Relaxed crystal structures

Lu2Mn2Si2C (C2/m), relaxed in r2SCAN:
{"group": "C2/m", "cell": {"a": 10.667, "b": 3.736, "c": 6.83, "beta": 127.37}, "sites": [["Lu", "4i", 0.4324, 0, 0.7107], ["Mn", "4i", 0.2024, 0, 0.0871], ["Si", "4i", 0.1398, 0, 0.6756], ["C", "2a", 0, 0, 0]]}

SrMn2Si2 (I4/mmm), relaxed in r2SCAN:
{"group": "I4/mmm", "cell": {"a": 4.253, "c": 10.524}, "sites": [["Sr", "2a", 0, 0, 0], ["Mn", "4d", 0, 0.5, 0.25], ["Si", "4e", 0, 0, 0.3805]]}

BaMnSi (P4/nmm), relaxed in r2SCAN:
{"group": "P4/nmm", "origin": 2, "cell": {"a": 4.427, "c": 8.025}, "sites": [["Ba", "2c", 0.25, 0.25, 0.6752], ["Mn", "2a", 0.75, 0.25, 0], ["Si", "2c", 0.25, 0.25, 0.1735]]}

Mn3IrSi (P213), relaxed in r2SCAN:
{"group": "P2_13", "cell": {"a": 6.526}, "sites": [["Mn", "12b", 0.1193, 0.2061, 0.4554], ["Ir", "4a", 0.6829, 0.6829, 0.6829], ["Si", "4a", 0.0637, 0.0637, 0.0637]]}

Ca2MnNiSi2 (P4/nmm), relaxed in r2SCAN:
{"group": "P4/nmm", "origin": 2, "cell": {"a": 4.127, "c": 13.749}, "sites": [["Ca", "2c", 0.25, 0.25, 0.3461], ["Ca", "2c", 0.25, 0.25, 0.8246], ["Mn", "2a", 0.75, 0.25, 0], ["Ni", "2b", 0.75, 0.25, 0.5], ["Si", "2c", 0.25, 0.25, 0.109], ["Si", "2c", 0.25, 0.25, 0.5812]]}

Ca2MnCoSi2 (P4/nmm), relaxed in r2SCAN:
{"group": "P4/nmm", "origin": 2, "cell": {"a": 4.136, "c": 13.659}, "sites": [["Ca", "2c", 0.25, 0.25, 0.3477], ["Ca", "2c", 0.25, 0.25, 0.8243], ["Mn", "2a", 0.75, 0.25, 0], ["Co", "2b", 0.75, 0.25, 0.5], ["Si", "2c", 0.25, 0.25, 0.1096], ["Si", "2c", 0.25, 0.25, 0.5775]]}

MnIrSi (Pnma), relaxed in r2SCAN:
{"group": "Pnma", "cell": {"a": 6.248, "b": 3.836, "c": 7.12}, "sites": [["Mn", "4c", 0.0239, 0.25, 0.6727], ["Ir", "4c", 0.1609, 0.25, 0.0604], ["Si", "4c", 0.7807, 0.25, 0.1283]]}

Ca3Mn2NiSi3 (P4/nmm), relaxed in r2SCAN:
{"group": "P4/nmm", "origin": 2, "cell": {"a": 4.144, "c": 20.862}, "sites": [["Ca", "2c", 0.25, 0.25, 0.8993], ["Ca", "2c", 0.25, 0.25, 0.213], ["Ca", "2c", 0.25, 0.25, 0.5573], ["Mn", "4f", 0.75, 0.25, 0.3285], ["Ni", "2a", 0.75, 0.25, 0], ["Si", "2c", 0.25, 0.25, 0.0533], ["Si", "2c", 0.25, 0.25, 0.4003], ["Si", "2c", 0.25, 0.25, 0.7431]]}

Sr2MnNiSi2 (P4/nmm), relaxed in r2SCAN:
{"group": "P4/nmm", "origin": 2, "cell": {"a": 4.215, "c": 15.086}, "sites": [["Sr", "2c", 0.25, 0.25, 0.3481], ["Sr", "2c", 0.25, 0.25, 0.8308], ["Mn", "2a", 0.75, 0.25, 0], ["Ni", "2b", 0.75, 0.25, 0.5], ["Si", "2c", 0.25, 0.25, 0.0973], ["Si", "2c", 0.25, 0.25, 0.571]]}
